Relaxed structures from a DFT study of these cases:
- trichloro(cyclopentadienyl)hafnium adsorbed on a full inhibitor layer of acetic acid (bound by AcOH + NH2* → C2H3O2* + NH3; 4.3 per nm²) on amorphous Si3N4 with 4.3 NH2 and 4.3 NH per nm²
- the reaction [C2H3O2]* + HfCpCl3 → Cl* + [C2H3O2]Hf(C5H5)Cl2 (HfCpCl3 = trichloro(cyclopentadienyl)hafnium) at a full inhibitor layer of acetic acid (bound by AcOH + NH2* → C2H3O2* + NH3; 4.3 per nm²) on amorphous Si3N4 with 4.3 NH2 and 4.3 NH per nm²
- the reaction N-H* + HfCpCl3 → N-Hf(C5H5)Cl2* + HCl (HfCpCl3 = trichloro(cyclopentadienyl)hafnium) at a full inhibitor layer of acetic acid (bound by AcOH + NH2* → C2H3O2* + NH3; 4.3 per nm²) on amorphous Si3N4 with 4.3 NH2 and 4.3 NH per nm²
- trichloro(cyclopentadienyl)hafnium adsorbed on a full inhibitor layer of acetic acid (bound by AcOH + NH2* → C2H3O2* + NH3; 4.3 per nm²), less one molecule per cell, on amorphous Si3N4 with 4.3 NH2 and 4.3 NH per nm²
- the reaction N-H* + HfCpCl3 → N-Hf(C5H5)Cl2* + HCl (HfCpCl3 = trichloro(cyclopentadienyl)hafnium) at a full inhibitor layer of acetic acid (bound by AcOH + NH2* → C2H3O2* + NH3; 4.3 per nm²), less one molecule per cell, on amorphous Si3N4 with 4.3 NH2 and 4.3 NH per nm²
- the reaction [C2H3O2]* + HfCpCl3 → Cl* + [C2H3O2]Hf(C5H5)Cl2 (HfCpCl3 = trichloro(cyclopentadienyl)hafnium) at a full inhibitor layer of acetic acid (bound by AcOH + NH2* → C2H3O2* + NH3; 4.3 per nm²), less one molecule per cell, on amorphous Si3N4 with 4.3 NH2 and 4.3 NH per nm²

They can include metastable forms and reference structures, such as a clean host or a free molecule. Learned potentials proposed many of the starting structures, and made any amorphous part.

A slab (C13Cl3H37HfN42O8Si31), relaxed in r2SCAN+rVV10 with the first 39 atoms held:
135
Lattice="10.7284 0 0 0.5929 10.8538 0 0 0 27.5" pbc="T T F"
H 2.188 4.547 6
H 5.754 2.33 6.18
H 10.494 4.261 6.169
H 3.997 7.335 6.398
H 6.981 8.052 6.417
H 3.483 2.948 6.589
H 6.258 10.457 6.727
H 5.228 4.859 6.786
Si 1.007 4.577 6.898
H 1.956 8.568 7.009
H 10.335 1.802 7.178
N 3.734 6.919 7.282
Si 5.192 1.868 7.478
N 3.711 2.662 7.536
N 8.811 6.255 7.483
H 2.967 10.382 7.474
N 5.474 0.144 7.553
H 8.732 0.884 7.605
H 11.187 8.916 7.608
N 0.959 6.191 7.706
Si 7.428 7.49 7.714
N 8.138 0.096 7.828
Si 4.791 5.75 7.882
Si 2.231 7.385 7.867
N 10.335 8.554 8.019
N 1.193 3.546 8.275
Si 10.277 6.88 8.401
N 3.258 10.443 8.433
Si 10.619 2.415 8.501
N 6.178 6.616 8.522
Si 6.697 0.455 8.707
N 6.376 2.136 8.839
Si 2.889 3.427 8.774
Si 9.291 9.658 8.783
Si 8.696 4.95 8.914
N 7.897 8.588 8.904
N 9.094 3.269 8.985
N 3.942 4.813 9.137
N 2.371 7.853 9.543
Si 2.255 0.795 9.613
N 0.534 1.138 9.573
Si 3.471 9.265 9.644
Si 7.487 3.035 9.841
N 9.814 5.955 9.784
N 7.273 4.745 9.887
N 3.097 2.253 9.97
N 4.972 8.655 10.032
Si 6.631 8.927 10.032
Si 6.426 6.21 10.218
N 7.119 10.53 10.344
N 9.653 10.486 10.318
Si 3.949 5.091 10.829
N 3.385 10.564 10.823
Si 10.517 0.251 10.908
Si 1.968 7.073 11.108
N 7.037 7.608 11.087
N 5.011 6.301 11.24
N 2.322 5.347 11.287
N 7.753 2.458 11.466
Si 10.037 5.743 11.451
Si 8.441 10.277 11.517
Si 3.695 2.447 11.574
N 4.686 3.791 11.618
Si 4.696 7.953 11.644
N 0.933 9.678 11.673
N 10.538 4.109 11.821
N 0.391 7.038 11.773
N 4.751 1.243 12.142
N 3.019 8.022 12.128
N 10.471 1.365 12.273
Si 9.405 2.781 12.302
Si 1.463 4.226 12.308
Si 4.365 10.707 12.269
N 8.976 8.813 12.405
Si 6.447 1.669 12.488
N 2.229 2.679 12.487
N 8.694 5.993 12.46
Si 7.918 7.476 12.518
Si 10.655 8.526 12.495
H 4.918 4.083 12.567
N 5.261 9.286 12.62
N 7.392 0.325 12.875
Si 2.123 9.372 12.88
Si 1.289 1.408 13.136
H 8.418 5.281 13.124
N 2.321 0.003 13.337
H 5.568 9.173 13.579
H 7.959 10.696 13.766
O 6.265 2.598 13.884
N 9.002 3.211 13.907
O 1.426 4.797 13.909
O 7.024 7.566 13.935
N 0.921 8.708 13.98
H 8.036 3.303 14.19
H 9.566 3.958 14.293
O 3.617 4.487 14.297
O 6.83 5.407 14.533
O 0.868 2.05 14.673
C 2.49 4.637 14.711
H 2.434 7.668 14.667
C 6.788 6.577 14.828
O 5.278 0.915 15.015
C 5.724 2.038 15
Cl 3.658 7.547 15.161
O 10.541 0.238 15.312
C 10.78 1.433 15.481
Cl 9.847 6.743 15.522
Hf 10.748 8.996 15.835
H 5.244 3.875 15.915
Cl 8.503 9.872 15.988
C 5.775 2.959 16.173
C 2.149 4.608 16.17
C 6.509 7.077 16.21
H 6.114 8.089 16.215
H 10.015 3.246 16.295
H 6.81 3.244 16.37
H 1.191 5.083 16.371
H 2.096 3.556 16.459
C 10.237 2.232 16.615
H 2.954 5.068 16.738
H 5.843 6.383 16.718
H 7.468 7.097 16.731
H 2.867 9.593 16.924
H 9.352 1.743 17.014
H 5.341 2.468 17.04
H 2.019 7.062 17.188
H 0.27 2.298 17.397
C 1.94 9.276 17.377
C 1.493 7.939 17.519
C 0.951 10.111 17.946
H 0.399 0.329 18.005
C 10.961 7.964 18.161
H 10.344 7.104 18.367
C 10.628 9.305 18.426
H 9.707 9.657 18.863

A slab (C13Cl2H36HfN42O8Si31), relaxed in r2SCAN+rVV10 with the first 39 atoms held:
133
Lattice="10.7284 0 0 0.5929 10.8538 0 0 0 27.5" pbc="T T F"
H 2.188 4.547 6
H 5.754 2.33 6.18
H 10.494 4.261 6.169
H 3.997 7.335 6.398
H 6.981 8.052 6.417
H 3.483 2.948 6.589
H 6.258 10.457 6.727
H 5.228 4.859 6.786
Si 1.007 4.577 6.898
H 1.956 8.568 7.009
H 10.335 1.802 7.178
N 3.734 6.919 7.282
Si 5.192 1.868 7.478
N 3.711 2.662 7.536
N 8.811 6.255 7.483
H 2.967 10.382 7.474
N 5.474 0.144 7.553
H 8.732 0.884 7.605
H 11.187 8.916 7.608
N 0.959 6.191 7.706
Si 7.428 7.49 7.714
N 8.138 0.096 7.828
Si 4.791 5.75 7.882
Si 2.231 7.385 7.867
N 10.335 8.554 8.019
N 1.193 3.546 8.275
Si 10.277 6.88 8.401
N 3.258 10.443 8.433
Si 10.619 2.415 8.501
N 6.178 6.616 8.522
Si 6.697 0.455 8.707
N 6.376 2.136 8.839
Si 2.889 3.427 8.774
Si 9.291 9.658 8.783
Si 8.696 4.95 8.914
N 7.897 8.588 8.904
N 9.094 3.269 8.985
N 3.942 4.813 9.137
N 2.371 7.853 9.543
Si 2.26 0.795 9.615
N 0.54 1.143 9.569
Si 3.473 9.263 9.642
Si 7.488 3.033 9.842
N 9.806 5.955 9.782
N 7.272 4.743 9.889
N 3.092 2.26 9.983
N 4.971 8.646 10.025
Si 6.628 8.926 10.029
Si 6.422 6.205 10.215
N 7.112 10.531 10.343
N 9.649 10.51 10.312
Si 3.942 5.089 10.829
N 3.398 10.564 10.82
Si 10.523 0.258 10.899
Si 1.971 7.068 11.104
N 7.025 7.605 11.086
N 5.01 6.293 11.238
N 2.311 5.338 11.267
Si 10.038 5.742 11.445
N 7.748 2.458 11.471
Si 8.438 10.294 11.509
Si 3.688 2.448 11.59
N 4.674 3.794 11.632
Si 4.705 7.944 11.643
N 0.953 9.675 11.622
N 0.388 7.043 11.741
N 10.531 4.103 11.807
N 3.03 8.002 12.143
N 4.743 1.243 12.163
N 10.475 1.367 12.271
Si 9.403 2.78 12.309
Si 1.451 4.231 12.3
Si 4.355 10.704 12.274
Si 10.647 8.541 12.442
N 8.97 8.825 12.365
Si 6.444 1.674 12.496
N 2.238 2.694 12.528
N 8.708 6.002 12.471
Si 7.93 7.483 12.502
H 4.939 4.102 12.566
N 5.24 9.282 12.629
N 7.385 0.326 12.883
Si 2.114 9.346 12.867
Si 1.281 1.409 13.154
H 8.466 5.32 13.179
N 2.899 10.844 13.335
H 5.73 9.216 13.509
H 7.967 10.703 13.776
O 6.245 2.628 13.875
N 9.006 3.206 13.915
O 1.373 4.824 13.881
O 7.024 7.609 13.902
N 0.873 8.704 13.906
H 8.045 3.324 14.201
O 3.567 5.177 14.227
H 9.598 3.916 14.327
O 6.874 5.477 14.61
O 0.869 2.042 14.693
C 2.458 4.937 14.656
C 6.684 6.653 14.799
O 5.342 0.923 15.04
C 5.685 2.08 14.988
O 10.581 0.194 15.283
C 0.095 1.375 15.51
H 5.02 3.944 15.742
Cl 9.829 6.733 15.708
H 5.396 8.054 15.781
Hf 10.947 8.901 15.81
H 2.951 7.387 15.9
C 6.082 7.243 16.029
H 3.139 10.056 15.991
C 5.564 3.068 16.099
C 2.167 4.664 16.099
H 2.261 3.583 16.231
H 1.149 4.954 16.349
H 9.97 3.092 16.418
H 6.557 3.427 16.376
Cl 8.755 9.817 16.383
H 5.581 6.472 16.608
H 6.896 7.684 16.612
C 2.429 8.03 16.592
C 2.527 9.44 16.637
C 10.334 2.109 16.708
H 2.897 5.154 16.739
H 5.076 2.602 16.951
H 9.553 1.531 17.196
H 0.442 2.263 17.396
C 1.481 7.63 17.566
C 1.646 9.901 17.645
H 1.156 6.625 17.766
H 0.887 0.075 17.925
C 0.999 8.787 18.217
H 10.971 8.815 18.986

A slab (C13Cl3H37HfN42O8Si31), relaxed in r2SCAN+rVV10 with the first 39 atoms held:
135
Lattice="10.7284 0 0 0.5929 10.8538 0 0 0 27.5" pbc="T T F"
H 2.188 4.547 6
H 5.754 2.33 6.18
H 10.494 4.261 6.169
H 3.997 7.335 6.398
H 6.981 8.052 6.417
H 3.483 2.948 6.589
H 6.258 10.457 6.727
H 5.228 4.859 6.786
Si 1.007 4.577 6.898
H 1.956 8.568 7.009
H 10.335 1.802 7.178
N 3.734 6.919 7.282
Si 5.192 1.868 7.478
N 3.711 2.662 7.536
N 8.811 6.255 7.483
H 2.967 10.382 7.474
N 5.474 0.144 7.553
H 8.732 0.884 7.605
H 11.187 8.916 7.608
N 0.959 6.191 7.706
Si 7.428 7.49 7.714
N 8.138 0.096 7.828
Si 4.791 5.75 7.882
Si 2.231 7.385 7.867
N 10.335 8.554 8.019
N 1.193 3.546 8.275
Si 10.277 6.88 8.401
N 3.258 10.443 8.433
Si 10.619 2.415 8.501
N 6.178 6.616 8.522
Si 6.697 0.455 8.707
N 6.376 2.136 8.839
Si 2.889 3.427 8.774
Si 9.291 9.658 8.783
Si 8.696 4.95 8.914
N 7.897 8.588 8.904
N 9.094 3.269 8.985
N 3.942 4.813 9.137
N 2.371 7.853 9.543
Si 2.26 0.797 9.615
N 0.539 1.145 9.571
Si 3.479 9.261 9.637
Si 7.493 3.033 9.835
N 9.805 5.957 9.782
N 7.269 4.74 9.883
N 3.08 2.267 9.997
N 4.977 8.645 10.038
Si 6.636 8.915 10.035
Si 6.419 6.199 10.214
N 7.104 10.527 10.341
N 9.645 10.525 10.316
Si 3.93 5.093 10.829
N 3.416 10.563 10.804
Si 10.526 0.265 10.908
Si 1.958 7.079 11.11
N 7.042 7.586 11.078
N 5.006 6.292 11.235
N 2.301 5.347 11.278
Si 10.033 5.752 11.446
N 7.76 2.465 11.464
Si 8.427 10.32 11.506
Si 3.664 2.454 11.613
N 4.654 3.799 11.645
Si 4.693 7.941 11.646
N 0.959 9.675 11.608
N 11.101 7.062 11.746
N 10.524 4.108 11.804
N 4.743 1.254 12.174
N 3.026 7.999 12.153
N 10.481 1.368 12.289
Si 9.413 2.786 12.302
Si 1.44 4.238 12.315
Si 4.374 10.7 12.252
Si 10.627 8.572 12.441
N 8.943 8.848 12.369
Si 6.442 1.716 12.485
N 8.707 5.998 12.485
Si 7.929 7.483 12.501
N 2.22 2.707 12.567
H 4.888 4.113 12.584
N 5.273 9.275 12.626
N 7.4 0.378 12.888
Si 2.126 9.367 12.859
Si 1.289 1.39 13.205
H 8.586 5.293 13.21
N 2.935 10.842 13.296
H 5.43 9.131 13.617
H 7.762 10.664 13.692
O 6.222 2.698 13.85
N 8.979 3.333 13.869
O 1.294 4.931 13.859
O 6.94 7.456 13.869
N 0.839 8.839 13.872
O 3.489 5.191 14.247
H 8.326 2.801 14.423
H 9.771 3.605 14.439
C 2.336 5.288 14.616
H 0.861 8.322 14.737
C 5.754 2.13 14.99
O 5.642 0.932 15.121
C 7.426 7.154 15.092
Cl 0.836 1.806 15.186
H 9.748 10.708 15.153
O 8.611 7.152 15.337
H 4.73 3.868 15.642
H 5.54 6.288 15.614
H 0.949 6.261 15.94
C 5.441 3.142 16.041
C 1.925 5.776 15.971
H 8.903 9.447 16.033
C 6.339 6.869 16.077
C 9.417 10.4 16.152
H 6.351 3.692 16.291
Cl 3.703 9.332 16.338
H 2.683 6.449 16.367
H 5.899 7.82 16.389
H 8.177 0.31 16.576
H 1.844 4.902 16.625
O 0.653 9.184 16.815
H 5.038 2.647 16.921
H 6.753 6.365 16.947
C 10.636 10.208 16.967
O 10.441 0.217 17.825
Hf 2.223 10.076 18.035
Cl 2.583 1.372 18.362
H 1.341 7.145 18.719
H 3.97 7.633 18.939
C 1.794 7.952 19.275
C 3.177 8.215 19.384
C 1.099 8.976 19.962
H 10.755 9.078 20.029
C 3.339 9.408 20.129
H 4.274 9.897 20.353
C 2.052 9.872 20.495
H 1.839 10.783 21.033

A slab (C6ClH29N42O6Si31), relaxed in r2SCAN+rVV10 with the first 39 atoms held:
115
Lattice="10.7284 0 0 0.5929 10.8538 0 0 0 27.5" pbc="T T F"
H 2.188 4.547 6
H 5.754 2.33 6.18
H 10.494 4.261 6.169
H 3.997 7.335 6.398
H 6.981 8.052 6.417
H 3.483 2.948 6.589
H 6.258 10.457 6.727
H 5.228 4.859 6.786
Si 1.007 4.577 6.898
H 1.956 8.568 7.009
H 10.335 1.802 7.178
N 3.734 6.919 7.282
Si 5.192 1.868 7.478
N 3.711 2.662 7.536
N 8.811 6.255 7.483
H 2.967 10.382 7.474
N 5.474 0.144 7.553
H 8.732 0.884 7.605
H 11.187 8.916 7.608
N 0.959 6.191 7.706
Si 7.428 7.49 7.714
N 8.138 0.096 7.828
Si 4.791 5.75 7.882
Si 2.231 7.385 7.867
N 10.335 8.554 8.019
N 1.193 3.546 8.275
Si 10.277 6.88 8.401
N 3.258 10.443 8.433
Si 10.619 2.415 8.501
N 6.178 6.616 8.522
Si 6.697 0.455 8.707
N 6.376 2.136 8.839
Si 2.889 3.427 8.774
Si 9.291 9.658 8.783
Si 8.696 4.95 8.914
N 7.897 8.588 8.904
N 9.094 3.269 8.985
N 3.942 4.813 9.137
N 2.371 7.853 9.543
Si 2.258 0.796 9.615
N 0.537 1.144 9.573
Si 3.479 9.262 9.637
Si 7.492 3.033 9.835
N 9.803 5.959 9.782
N 7.27 4.74 9.884
N 3.078 2.267 9.996
N 4.977 8.644 10.029
Si 6.636 8.919 10.035
Si 6.42 6.199 10.213
N 7.108 10.53 10.342
N 9.65 10.519 10.317
Si 3.932 5.09 10.828
N 3.408 10.562 10.808
Si 10.524 0.268 10.913
Si 1.963 7.074 11.108
N 7.036 7.589 11.082
N 5.008 6.289 11.234
N 2.304 5.342 11.277
Si 10.032 5.751 11.445
N 7.759 2.462 11.461
Si 8.433 10.315 11.509
Si 3.665 2.451 11.612
N 4.655 3.796 11.643
Si 4.703 7.94 11.639
N 0.956 9.683 11.63
N 11.105 7.058 11.744
N 10.525 4.107 11.798
N 3.033 7.996 12.148
N 4.743 1.253 12.173
N 10.482 1.372 12.29
Si 9.412 2.786 12.302
Si 1.44 4.231 12.309
Si 4.37 10.702 12.254
Si 10.634 8.564 12.447
N 8.952 8.842 12.37
Si 6.444 1.709 12.483
N 8.708 5.998 12.487
Si 7.932 7.482 12.502
N 2.222 2.701 12.568
H 4.894 4.11 12.58
N 5.272 9.28 12.61
N 7.4 0.372 12.887
Si 2.132 9.358 12.86
Si 1.286 1.388 13.218
H 8.596 5.298 13.221
N 2.936 10.833 13.313
H 5.531 9.15 13.579
H 7.843 10.685 13.727
O 6.234 2.704 13.839
N 8.978 3.343 13.864
O 1.295 4.917 13.858
O 6.936 7.498 13.86
N 0.859 8.793 13.884
O 3.488 5.183 14.258
H 8.31 2.822 14.41
H 9.771 3.592 14.442
C 2.333 5.243 14.63
H 0.922 8.139 14.648
C 5.742 2.165 14.982
O 5.555 0.977 15.115
C 7.366 7.211 15.112
Cl 0.828 1.819 15.19
O 8.528 7.042 15.382
H 4.811 3.955 15.629
H 5.424 6.531 15.67
C 5.494 3.202 16.027
C 1.915 5.65 16.01
H 0.938 6.132 16.007
C 6.221 7.157 16.076
H 5.813 8.165 16.195
H 6.431 3.713 16.261
H 2.673 6.286 16.462
H 1.825 4.738 16.607
H 5.086 2.738 16.92
H 6.559 6.791 17.041

A molecule (C7Cl2H8HfO2), relaxed in r2SCAN+rVV10:
20
C7Cl2H8HfO2
C -1.857 2.173 -1.976
C -0.803 1.462 -1.205
O -0.604 1.712 0.027
O -0.078 0.564 -1.742
H -2.811 1.672 -1.794
H -1.644 2.133 -3.041
H -1.95 3.199 -1.627
Hf 1.065 0.283 0.109
C 0.807 -1.1 2.15
C -0.5 -0.872 1.665
C -0.622 -1.525 0.414
C 0.609 -2.154 0.125
C 1.497 -1.885 1.194
H 1.221 -0.707 3.065
H -1.256 -0.267 2.141
H -1.492 -1.517 -0.225
H 0.851 -2.696 -0.776
H 2.528 -2.198 1.253
Cl 2.116 1.838 1.537
Cl 2.921 -0.114 -1.294
